Relaxed structures from a DFT study of these cases:
- an O vacancy with added SH near the interface of amorphous Al2O3 on amorphous InGaZnO4
- an O vacancy near the interface of amorphous Al2O3 on amorphous InGaZnO4

They can include metastable forms and reference structures, such as a clean host or a free molecule. Learned potentials proposed many of the starting structures, and made any amorphous part.

A periodic cell (Al52Ga20HIn20O157SZn20, charge +4, net moment 1 μB), relaxed in r2SCAN:
271
Lattice="11 0 0 0 11 0 0 0 25.6374" pbc="T T T"
O 7.546 9.471 0.226
O 0.257 9.914 0.215
Ga 8.296 3.73 0.293
In 2.573 3.969 0.49
O 5.67 7.181 0.65
Zn 6.979 0.256 0.725
Zn 3.552 0.55 0.694
In 9.39 9.091 1.026
Ga 5.698 5.302 1.052
O 8.955 5.318 1.06
In 10.925 6.142 1.128
In 3.56 7.499 1.103
O 5.866 3.25 1.165
O 1.383 7.72 1.155
O 3.846 5.37 1.38
O 9.113 2.662 1.595
Zn 0.016 2.927 1.631
O 0.422 0.987 1.725
O 3.136 2.215 1.673
O 3.284 9.892 1.694
Zn 1.415 9.653 1.816
O 0.931 4.535 2.169
O 5.789 0.318 2.405
O 8.712 10.662 2.384
O 9.618 7.554 2.524
Ga 5.713 2.159 2.555
O 6.4 5.613 2.845
Zn 8.432 5.836 2.893
Ga 10.289 0.362 3
O 4.279 7.749 3.109
Ga 2.844 2.091 3.451
Zn 8.822 2.957 3.459
O 0.316 9.776 3.455
In 4.215 9.938 3.543
O 7.108 2.2 3.794
O 1.036 6.768 3.81
O 4.584 2.775 3.918
Zn 4.951 4.783 3.892
Ga 1.332 4.932 3.966
Ga 10.686 8.019 3.956
In 7.309 10.972 4.071
O 9.389 4.607 4.233
O 1.581 3.074 4.273
Zn 2.866 7.184 4.307
In 6.033 7.399 4.259
O 2.917 0.523 4.439
O 10.046 1.518 4.417
O 3.2 5.244 4.596
O 5.942 9.474 4.574
O 7.92 6.975 4.98
Zn 1.45 10.21 4.994
O 2.901 8.95 5.112
Ga 5.884 2.575 5.424
O 8.698 10.061 5.367
O 6.214 4.407 5.498
Zn 0.151 2.943 5.554
O 10.655 8.215 5.773
In 8.319 5.084 5.918
O 6.771 1.058 5.955
O 0.881 4.914 5.987
O 5.028 6.948 6.101
In 9.657 0.572 6.339
In 2.853 4.156 6.418
Zn 3.005 1.012 6.458
In 8.64 8.292 6.527
O 4.329 2.504 6.595
Zn 0.324 6.606 6.675
O 0.652 10.812 6.652
In 3.889 8.454 6.883
O 1.681 2.431 6.993
O 9.829 2.624 7
Zn 5.707 5.495 7.251
O 4.193 10.605 7.274
O 9.424 6.397 7.351
O 1.766 7.806 7.561
In 6.417 10.935 7.62
O 7.499 4.459 7.774
O 7.076 8.941 7.775
Ga 0.766 9.372 7.773
O 8.502 0.49 8.133
O 4.089 4.623 8.104
In 8.165 2.614 8.493
Ga 4.525 2.763 8.509
In 0.35 2.902 8.53
O 6.167 1.913 8.654
O 10.117 9.174 8.651
Zn 8.608 5.573 8.951
O 4.183 8.521 8.998
O 6.005 6.27 9.141
Ga 3.891 10.454 9.15
O 1.954 9.943 9.214
O 3.445 1.354 9.426
Zn 2.329 7.893 9.53
O 9.646 3.878 9.561
In 6.275 8.291 9.573
O 1.846 3.659 9.775
O 5.717 10.471 9.825
O 10.867 1.341 9.906
In 9.349 10.9 9.95
Ga 4.726 5.329 10.047
Ga 10.01 7.963 10.079
Zn 1.569 0.497 10.184
O 0.582 7.078 10.199
O 8.399 7.065 10.21
O 4.704 3.491 10.357
Zn 6.207 1.341 10.563
O 8.157 1.588 10.611
O 3.237 6.436 10.593
In 1.395 5.333 10.863
Ga 3.098 2.721 10.96
O 9.86 9.369 11.34
In 9.725 2.756 11.418
O 2.109 1.369 11.783
O 5.455 5.944 11.836
Zn 7.389 6.449 11.812
O 3.324 9.279 11.805
Ga 4.258 7.524 11.88
O 5.923 8.501 11.914
O 0.108 4.23 12.134
O 5.175 1.218 12.181
O 2.821 4.088 12.338
Zn 4.98 10.312 12.259
O 8.364 4.621 12.41
H 9.26 4.986 12.544
O 10.142 1.199 12.815
Ga 0.951 1.02 13.148
Ga 9.861 8.737 13.088
Zn 4.286 5.057 13.25
O 8.281 7.674 13.169
Al 1.374 3.931 13.344
Ga 2.291 8.94 13.335
O 0.572 7.919 13.436
O 3.395 7.253 13.476
Ga 5.835 1.986 13.677
O 5.724 3.829 13.681
Ga 6.723 8.477 13.753
Al 7.459 4.062 13.889
O 7.704 2.288 13.962
O 6.237 10.228 14.003
O 1.389 10.494 13.967
O 1.12 2.479 14.25
O 1.546 5.272 14.408
O 9.526 9.792 14.538
In 9.148 0.892 14.719
S 10.126 4.258 14.842
Al 0.773 6.817 14.847
O 7.456 5.462 14.981
O 3.224 9.243 15.021
O 5.791 7.604 15.191
O 4.207 5.683 15.27
Al 3.796 7.557 15.331
O 5.204 1.445 15.356
Al 6.079 10.904 15.636
O 10.223 7.047 15.688
Al 1.967 10.287 15.737
Al 5.857 5.67 15.846
O 2.908 3.381 15.866
Al 2.612 5.143 15.921
O 2.127 6.988 15.953
Al 9.854 8.843 16.038
Al 1.247 2.404 16.081
O 7.742 0.166 16.191
O 0.069 4.107 16.16
Al 8.569 6.373 16.187
O 2.135 0.92 16.315
O 10.368 1.746 16.255
O 8.21 8.176 16.341
Al 4.45 2.711 16.446
O 0.46 9.527 16.41
O 5.663 4.048 16.726
O 5.5 9.716 16.768
Al 6.531 8.22 16.942
Al 9.538 3.196 16.971
O 8.767 4.869 17.163
O 7.853 2.564 17.29
O 6.73 6.358 17.301
O 4.128 7.612 17.314
O 2.702 10.046 17.642
Al 7.143 4.118 17.696
O 2.514 5.161 17.727
Al 7.814 0.897 17.814
Al 4.216 9.273 17.889
O 4.183 1.879 17.957
O 1.335 2.561 18.02
Al 0.947 9.463 18.148
Al 2.543 0.951 18.175
Al 2.779 6.834 18.242
O 1.364 7.806 18.56
O 10.201 8.958 18.631
O 6.375 0.389 18.665
O 9.302 0.614 18.728
O 9.984 3.223 18.68
Al 1.318 4.265 18.692
O 6.773 8.45 18.715
O 0.075 5.505 18.838
O 0.876 0.147 18.85
Al 10.812 1.677 18.901
Al 7.199 6.718 19.142
O 8.947 6.67 19.211
Al 10.706 7.258 19.249
Al 9.399 4.868 19.289
O 7.396 4.641 19.351
Al 5.042 1.417 19.515
O 4.539 9.267 19.651
Al 9.456 10.139 19.715
O 3.281 0.768 19.905
O 3.46 6.656 19.895
Al 6.353 9.879 19.863
O 1.98 4.146 20.343
O 5.941 6.329 20.329
O 0.491 1.841 20.547
O 5.93 2.724 20.451
O 7.968 10.122 20.56
Al 4.832 7.685 20.749
Al 1.004 0.103 20.784
Al 6.11 4.558 20.813
O 2.036 9.641 20.819
O 5.525 0.278 20.918
O 9.742 4.653 21.008
O 0.072 7.347 20.978
Al 3.737 10.346 21.011
Al 2.974 5.446 21.075
O 10.441 10.329 21.112
Al 1.355 2.959 21.531
O 6.194 8.707 21.462
O 4.383 4.534 21.66
Al 6.566 1.595 21.835
Al 1.624 8.09 21.77
Al 0.041 5.718 21.879
O 3.607 8.213 21.994
O 1.832 6.238 22.148
O 8.228 2.296 22.248
Al 7.563 9.56 22.193
O 7.155 4.821 22.304
Al 8.809 4.128 22.425
O 2.719 2.392 22.53
O 1.036 0.359 22.577
O 0.504 3.977 22.643
O 3.858 10.86 22.801
Al 4.146 3.339 22.95
Al 10.594 10.188 22.908
O 6.977 0.067 23.035
O 9.051 9.039 23.018
O 5.597 2.349 23.148
O 9.792 5.889 23.157
O 0.738 8.769 23.267
Al 2.486 0.803 23.35
O 4.998 6.419 23.586
Al 4.134 7.899 23.64
Al 6.556 5.749 23.702
Al 9.27 7.423 23.791
Al 5.346 10.813 23.788
Al 8.684 1.675 23.869
O 9.998 0.514 24.182
O 9.316 3.496 24.182
O 7.561 7.149 24.193
O 5.359 9.1 24.246
Al 0.093 3.948 24.327
O 4.065 3.473 24.709
O 2.832 8.06 24.792
O 2.15 0.531 25.009
Al 5.72 2.634 25.031
Al 1.042 8.376 25.017
O 6.694 4.595 25.078
O 7.505 1.94 25.195
O 1.003 5.166 25.197
Al 6.546 8.207 25.206
O 5.206 0.798 25.274
O 0.6 2.594 25.339
O 10.257 7.654 25.25
Al 0.436 0.757 25.494

A periodic cell (Al52Ga20HIn20O157SZn20, charge +4, net moment 1 μB), relaxed in r2SCAN:
271
Lattice="11 0 0 0 11 0 0 0 25.6374" pbc="T T T"
O 7.527 9.447 0.24
O 0.258 9.893 0.217
Ga 8.283 3.714 0.282
In 2.57 3.936 0.48
O 5.655 7.152 0.638
Zn 6.955 0.237 0.723
Zn 3.535 0.52 0.678
Ga 5.686 5.276 1.045
In 9.383 9.082 1.013
O 5.83 3.232 1.145
O 8.955 5.278 1.119
In 10.922 6.121 1.141
In 3.553 7.477 1.108
O 1.378 7.698 1.168
O 3.832 5.342 1.391
O 9.104 2.627 1.564
Zn 0.002 2.908 1.622
O 0.423 0.97 1.722
O 3.149 2.185 1.702
O 3.282 9.864 1.687
Zn 1.413 9.644 1.81
O 0.942 4.496 2.186
O 5.751 0.298 2.402
O 8.699 10.647 2.374
Ga 5.594 2.138 2.526
O 9.636 7.54 2.518
O 6.397 5.594 2.837
Zn 8.416 5.876 2.915
Ga 10.276 0.349 2.987
O 4.284 7.737 3.113
Zn 8.719 2.946 3.387
O 0.32 9.771 3.45
Ga 2.786 2.088 3.479
In 4.226 9.94 3.529
O 7.026 2.197 3.748
O 1.051 6.744 3.816
O 4.532 2.79 3.926
Zn 4.95 4.778 3.887
Ga 10.709 8.01 3.941
Ga 1.413 4.927 3.95
In 7.312 10.987 4.066
O 9.42 4.479 4.324
Zn 2.87 7.194 4.318
In 6.031 7.392 4.258
O 2.917 0.513 4.44
O 9.989 1.52 4.374
O 1.565 3.082 4.376
O 3.215 5.256 4.631
O 5.957 9.47 4.567
O 7.958 6.947 4.881
Zn 1.455 10.202 4.986
O 2.919 8.951 5.112
Zn 10.832 3.221 5.33
Ga 5.877 2.578 5.401
O 8.727 10.089 5.353
O 6.218 4.41 5.487
O 10.672 8.218 5.75
O 6.817 1.094 5.947
In 8.273 5.097 5.931
O 0.878 4.923 6.065
O 5.084 6.952 6.134
In 9.712 0.597 6.328
In 2.833 4.104 6.429
Zn 3.013 1.005 6.468
In 8.651 8.302 6.463
O 4.368 2.494 6.593
O 0.701 10.824 6.65
Zn 0.339 6.639 6.691
O 9.808 2.659 6.938
In 3.92 8.466 6.872
O 1.796 2.403 7.119
Zn 5.684 5.473 7.291
O 9.396 6.42 7.312
O 4.228 10.611 7.278
O 1.795 7.83 7.586
In 6.447 10.964 7.599
O 7.06 8.952 7.677
O 7.464 4.491 7.794
Ga 0.851 9.422 7.813
O 8.529 0.511 8.124
O 4.099 4.598 8.143
In 0.343 3.001 8.421
In 8.159 2.633 8.464
Ga 4.514 2.75 8.518
O 6.168 1.922 8.685
O 10.203 9.264 8.672
Zn 8.6 5.618 8.953
O 4.207 8.519 8.981
O 6.033 6.262 9.235
Ga 3.929 10.469 9.157
O 2.019 9.966 9.262
O 3.467 1.366 9.434
O 9.647 3.921 9.484
In 6.288 8.311 9.482
Zn 2.419 7.876 9.571
O 10.88 1.409 9.822
O 1.768 3.719 9.798
O 5.76 10.452 9.822
O 8.441 7.264 10.037
In 9.383 10.941 9.961
Zn 1.588 0.598 10.098
Ga 4.78 5.3 10.14
Ga 10.104 8.053 10.079
O 0.655 7.132 10.228
O 4.672 3.484 10.446
Zn 6.222 1.325 10.585
O 8.17 1.619 10.598
O 3.337 6.416 10.7
In 1.353 5.367 10.938
Ga 3.013 2.793 10.96
In 9.79 2.756 11.311
O 9.894 9.409 11.375
Zn 7.508 6.846 11.682
O 2.134 1.374 11.767
O 3.406 9.196 11.898
O 8.084 4.952 12.049
O 5.645 5.845 12.009
Ga 4.339 7.436 12.016
O 5.978 8.412 11.987
O 5.184 1.149 12.192
O 10.864 4.351 12.162
O 2.526 4.101 12.344
H 8.984 4.994 12.413
Zn 5.043 10.242 12.355
O 10.177 1.082 12.677
Ga 0.983 1.041 13.131
Al 6.624 4.758 13.149
Ga 9.904 8.806 13.139
O 8.329 7.766 13.239
Ga 2.277 8.927 13.348
Al 1.067 3.939 13.38
O 0.589 7.939 13.413
O 7.297 2.909 13.483
O 3.355 7.126 13.538
Zn 3.632 5.124 13.606
Ga 5.456 2.118 13.666
O 5.133 3.895 13.658
Ga 6.741 8.439 13.922
O 1.395 10.512 13.957
S 8.775 2.911 14.065
O 6.253 10.195 14.059
O 0.945 2.482 14.275
O 1.351 5.274 14.398
O 7.149 5.571 14.693
O 9.572 9.734 14.671
Al 0.692 6.843 14.842
In 9.422 0.718 15.007
O 3.152 9.173 15.034
O 5.641 7.601 15.245
O 5.233 1.463 15.358
O 4 5.68 15.516
Al 3.66 7.501 15.473
O 10.118 7.049 15.57
Al 1.964 10.302 15.734
Al 6.112 10.92 15.67
O 2.933 3.374 15.848
Al 8.447 6.362 15.819
Al 5.712 5.628 15.856
O 1.955 6.96 16.03
Al 1.306 2.466 16.144
Al 2.263 5.055 16.123
O 7.765 0.208 16.241
O 8.08 8.147 16.196
Al 9.82 8.763 16.228
O 2.164 0.932 16.284
O 10.502 1.839 16.382
O 0.467 9.522 16.398
Al 4.453 2.734 16.471
O 0.552 4.133 16.579
O 5.727 3.987 16.66
O 8.781 4.89 16.743
O 5.481 9.732 16.784
Al 9.83 3.439 16.926
Al 6.445 8.167 16.928
O 8.06 2.629 17.285
O 6.686 6.292 17.255
O 4.039 7.641 17.37
Al 7.265 4.156 17.535
O 2.697 10.068 17.64
Al 7.852 1.002 17.846
O 2.534 5.157 17.891
Al 4.202 9.296 17.916
O 4.229 1.855 17.951
Al 0.964 9.466 18.12
Al 2.572 0.955 18.193
O 1.451 2.42 18.168
Al 2.738 6.828 18.341
O 10.092 8.94 18.438
Al 1.118 4.234 18.552
O 1.337 7.851 18.642
O 6.42 0.411 18.664
O 9.325 0.654 18.747
O 10.147 3.342 18.688
O 6.741 8.404 18.679
O 0.837 0.071 18.893
Al 10.856 1.68 18.883
O 0.001 5.601 18.852
Al 7.181 6.668 19.095
O 7.486 4.642 19.23
O 8.904 6.705 19.325
Al 10.66 7.285 19.282
Al 9.398 4.915 19.405
Al 5.07 1.403 19.51
O 4.553 9.261 19.664
Al 9.463 10.136 19.656
Al 6.365 9.854 19.837
O 3.325 0.736 19.898
O 3.444 6.681 19.966
O 1.819 4.177 20.314
O 5.927 6.27 20.288
O 5.966 2.717 20.442
O 7.983 10.081 20.523
O 0.425 1.781 20.586
Al 0.969 0.056 20.79
Al 6.087 4.529 20.796
Al 4.84 7.65 20.771
O 5.562 0.262 20.918
O 2.048 9.633 20.851
Al 2.911 5.393 21.036
O 0.062 7.345 21.01
Al 3.743 10.323 21.018
O 9.745 4.618 21.075
O 10.436 10.213 21.083
O 6.219 8.662 21.449
Al 1.304 2.954 21.492
O 4.339 4.486 21.617
Al 6.57 1.578 21.83
Al 1.637 8.071 21.776
Al 0.062 5.698 21.908
O 3.628 8.235 22.011
O 1.842 6.228 22.169
Al 7.575 9.536 22.166
O 8.223 2.274 22.265
O 7.142 4.797 22.29
O 2.681 2.357 22.487
Al 8.792 4.093 22.46
O 0.997 0.301 22.59
O 0.518 3.957 22.671
O 3.859 10.863 22.798
Al 4.11 3.299 22.917
Al 10.582 10.13 22.9
O 6.992 0.041 23.037
O 9.042 9.011 23.027
O 5.58 2.328 23.132
O 9.807 5.86 23.198
Al 2.458 0.778 23.326
O 0.731 8.728 23.282
O 4.993 6.395 23.563
Al 4.129 7.876 23.646
Al 6.549 5.729 23.69
Al 9.269 7.398 23.798
Al 5.345 10.792 23.778
Al 8.661 1.625 23.876
O 9.98 0.479 24.197
O 9.304 3.47 24.203
O 7.557 7.121 24.199
O 5.353 9.08 24.248
Al 0.082 3.938 24.337
O 4.041 3.443 24.683
O 2.829 8.031 24.803
O 2.14 0.526 24.995
Al 5.699 2.608 25.012
Al 1.038 8.347 25.024
O 6.693 4.58 25.073
O 7.48 1.917 25.193
O 0.994 5.148 25.221
Al 6.538 8.184 25.202
O 5.193 0.775 25.268
O 0.596 2.58 25.347
O 10.245 7.633 25.268
Al 0.425 0.738 25.481

A periodic cell (Al52Ga20HIn20O157SZn20, charge +3), relaxed in r2SCAN:
271
Lattice="11 0 0 0 11 0 0 0 25.6374" pbc="T T T"
O 7.556 9.457 0.233
O 0.283 9.903 0.212
Ga 8.313 3.707 0.285
In 2.584 3.95 0.474
Zn 6.994 0.246 0.734
Zn 3.581 0.539 0.699
O 5.691 7.166 0.66
Ga 5.708 5.284 1.048
In 9.403 9.088 1.023
O 8.961 5.298 1.062
In 10.928 6.134 1.145
In 3.577 7.482 1.108
O 5.859 3.237 1.159
O 1.397 7.706 1.167
O 3.854 5.35 1.379
O 9.116 2.646 1.605
Zn 0.018 2.917 1.629
O 0.426 0.975 1.725
O 3.14 2.207 1.674
O 3.289 9.883 1.7
Zn 1.42 9.644 1.823
O 0.918 4.525 2.184
O 5.78 0.312 2.407
O 8.701 10.659 2.382
O 9.599 7.547 2.53
Ga 5.702 2.153 2.554
O 6.394 5.599 2.85
Zn 8.419 5.823 2.886
Ga 10.277 0.365 2.993
O 4.271 7.732 3.117
Ga 2.828 2.087 3.449
O 0.293 9.765 3.447
Zn 8.807 2.955 3.464
In 4.207 9.931 3.551
O 7.094 2.195 3.797
O 1.008 6.764 3.812
O 4.568 2.771 3.913
Zn 4.923 4.782 3.884
Ga 1.305 4.925 3.977
Ga 10.658 8.014 3.968
In 7.295 10.971 4.078
O 9.355 4.609 4.24
O 1.57 3.064 4.286
Zn 2.841 7.178 4.299
In 6.02 7.386 4.276
O 2.901 0.518 4.434
O 10.028 1.509 4.418
O 3.172 5.239 4.598
O 5.934 9.464 4.572
O 7.899 6.98 5.014
Zn 1.434 10.213 4.975
O 2.88 8.944 5.1
Ga 5.841 2.572 5.428
O 8.674 10.062 5.384
O 6.176 4.402 5.498
Zn 0.123 2.928 5.557
O 10.624 8.207 5.784
In 8.283 5.078 5.929
O 6.722 1.053 5.952
O 0.843 4.907 5.977
O 4.998 6.935 6.108
In 9.63 0.575 6.357
In 2.81 4.141 6.416
Zn 2.946 1.005 6.47
O 4.278 2.492 6.59
In 8.615 8.3 6.565
O 0.631 10.809 6.629
Zn 0.286 6.59 6.689
In 3.848 8.436 6.881
O 1.622 2.429 6.996
O 9.771 2.633 6.989
Zn 5.658 5.473 7.266
O 4.158 10.595 7.264
O 9.39 6.385 7.371
O 1.737 7.792 7.537
In 6.362 10.941 7.623
Ga 0.715 9.349 7.732
O 7.444 4.453 7.775
O 7.01 8.948 7.779
O 8.444 0.486 8.135
O 4.034 4.599 8.108
In 8.104 2.604 8.502
Ga 4.439 2.738 8.522
In 0.285 2.922 8.537
O 10.046 9.165 8.578
O 6.096 1.9 8.661
Zn 8.557 5.551 8.969
O 4.135 8.52 8.986
Ga 3.823 10.449 9.135
O 5.923 6.245 9.156
O 1.887 9.927 9.183
O 3.362 1.332 9.389
Zn 2.265 7.902 9.531
O 9.567 3.864 9.564
In 6.22 8.266 9.567
O 10.796 1.336 9.844
O 1.792 3.663 9.763
O 5.628 10.461 9.896
Ga 9.931 7.949 10.005
In 9.293 10.911 9.968
Zn 1.489 0.494 10.14
Ga 4.642 5.305 10.063
O 0.499 7.059 10.116
O 8.296 7.092 10.163
O 4.615 3.463 10.376
Zn 6.129 1.394 10.594
O 8.081 1.59 10.604
O 3.161 6.438 10.569
In 1.343 5.346 10.863
Ga 2.995 2.724 11.003
O 9.795 9.334 11.286
In 9.62 2.774 11.471
O 2.009 1.342 11.746
O 5.334 5.915 11.845
Zn 7.265 6.441 11.787
O 3.253 9.23 11.759
Ga 4.181 7.484 11.897
O 5.851 8.48 11.943
Zn 4.936 10.287 12.048
O 4.968 1.2 12.135
O 10.995 4.319 12.07
O 8.155 4.654 12.244
O 2.672 4.097 12.357
H 9.056 5.008 12.373
O 10.115 1.076 12.683
Ga 9.834 8.648 13.021
O 8.227 7.642 13.123
Ga 0.905 1 13.167
Zn 4.172 5.007 13.311
O 0.56 7.888 13.348
Ga 2.265 8.941 13.328
Al 1.154 3.922 13.37
O 3.318 7.243 13.492
Ga 5.62 1.987 13.627
O 7.474 2.137 13.628
O 5.661 3.83 13.742
Al 7.472 3.977 13.846
Ga 6.691 8.476 13.754
O 6.414 10.268 14.017
O 1.357 10.469 13.969
O 1.28 2.426 14.241
In 8.79 0.705 14.365
S 9.747 3.638 14.428
O 1.43 5.221 14.444
O 9.516 9.74 14.456
Al 0.763 6.8 14.781
O 7.394 5.456 14.924
O 3.206 9.249 15.019
O 5.757 7.617 15.183
O 4.151 5.698 15.309
O 5.191 1.41 15.355
Al 3.746 7.548 15.355
O 9.863 2.278 15.47
O 10.186 7.049 15.513
Al 1.936 10.29 15.733
Al 6.105 10.903 15.656
Al 5.827 5.643 15.827
O 3.091 3.409 15.867
O 2.063 6.997 15.934
Al 1.538 2.552 16.05
Al 2.515 5.138 15.976
Al 8.584 6.355 16.003
Al 9.84 8.821 15.967
O 7.769 0.224 16.19
O 2.005 0.919 16.341
O 8.203 8.146 16.294
O 0.417 9.53 16.41
Al 4.573 2.705 16.481
O 0.541 3.943 16.614
O 5.754 4.024 16.724
O 5.514 9.714 16.774
Al 9.78 3.478 16.914
Al 6.527 8.187 16.926
O 8.858 5.004 17.131
O 8.038 2.675 17.318
O 6.689 6.336 17.305
O 4.088 7.63 17.31
O 2.696 10.066 17.626
Al 7.255 4.194 17.654
Al 7.899 1.009 17.79
O 2.56 5.177 17.773
O 4.238 1.817 17.94
Al 4.208 9.281 17.881
Al 0.932 9.462 18.148
Al 2.559 0.931 18.229
O 1.479 2.405 18.238
Al 2.78 6.833 18.285
Al 1.166 4.235 18.477
O 1.385 7.837 18.598
O 10.197 8.961 18.649
O 6.473 0.436 18.651
O 9.404 0.671 18.678
O 10.149 3.287 18.674
O 6.795 8.45 18.691
O 0.052 5.594 18.838
O 0.883 0.079 18.956
Al 10.915 1.708 19.008
Al 7.216 6.728 19.139
O 7.459 4.652 19.34
Al 9.428 4.927 19.343
Al 10.704 7.294 19.298
O 8.94 6.712 19.36
Al 5.094 1.406 19.502
O 4.574 9.275 19.639
Al 9.509 10.19 19.701
Al 6.404 9.888 19.823
O 3.345 0.744 19.92
O 3.485 6.686 19.917
O 1.885 4.192 20.28
O 5.959 6.318 20.322
O 5.966 2.724 20.447
O 8.009 10.156 20.534
O 0.467 1.792 20.681
Al 4.865 7.684 20.744
Al 6.135 4.553 20.791
Al 1.014 0.056 20.851
O 5.584 0.27 20.907
O 2.082 9.628 20.879
O 9.788 4.619 21.037
Al 2.96 5.415 21.009
O 0.113 7.344 21.02
Al 3.78 10.334 21.02
O 10.445 10.296 21.152
O 6.249 8.703 21.435
Al 1.381 2.998 21.493
O 4.381 4.516 21.619
Al 6.59 1.594 21.824
Al 1.668 8.067 21.79
Al 0.099 5.699 21.889
O 3.671 8.222 22.01
O 8.249 2.284 22.248
O 1.893 6.229 22.159
Al 7.607 9.566 22.161
O 7.177 4.808 22.296
Al 8.829 4.107 22.428
O 2.732 2.375 22.498
O 1.06 0.279 22.649
O 0.567 3.984 22.667
O 3.903 10.871 22.807
Al 4.155 3.329 22.921
Al 10.61 10.144 22.942
O 7.018 0.061 23.04
O 9.061 9.018 23.035
O 5.618 2.35 23.138
O 9.838 5.867 23.177
O 0.747 8.715 23.292
Al 2.515 0.8 23.353
O 5.023 6.391 23.612
Al 4.163 7.874 23.65
Al 6.582 5.726 23.7
Al 9.298 7.4 23.794
Al 5.384 10.794 23.791
Al 8.689 1.644 23.864
O 10.003 0.494 24.206
O 9.333 3.478 24.182
O 7.59 7.116 24.207
Al 0.106 3.955 24.328
O 5.387 9.081 24.25
O 4.071 3.456 24.688
O 2.859 8.043 24.804
O 2.183 0.554 25.021
Al 5.731 2.627 25.018
Al 1.063 8.349 25.031
O 6.707 4.57 25.076
O 7.519 1.931 25.197
O 1.014 5.165 25.218
Al 6.571 8.183 25.206
O 5.232 0.786 25.274
O 0.61 2.596 25.346
O 10.265 7.641 25.272
Al 0.459 0.752 25.486
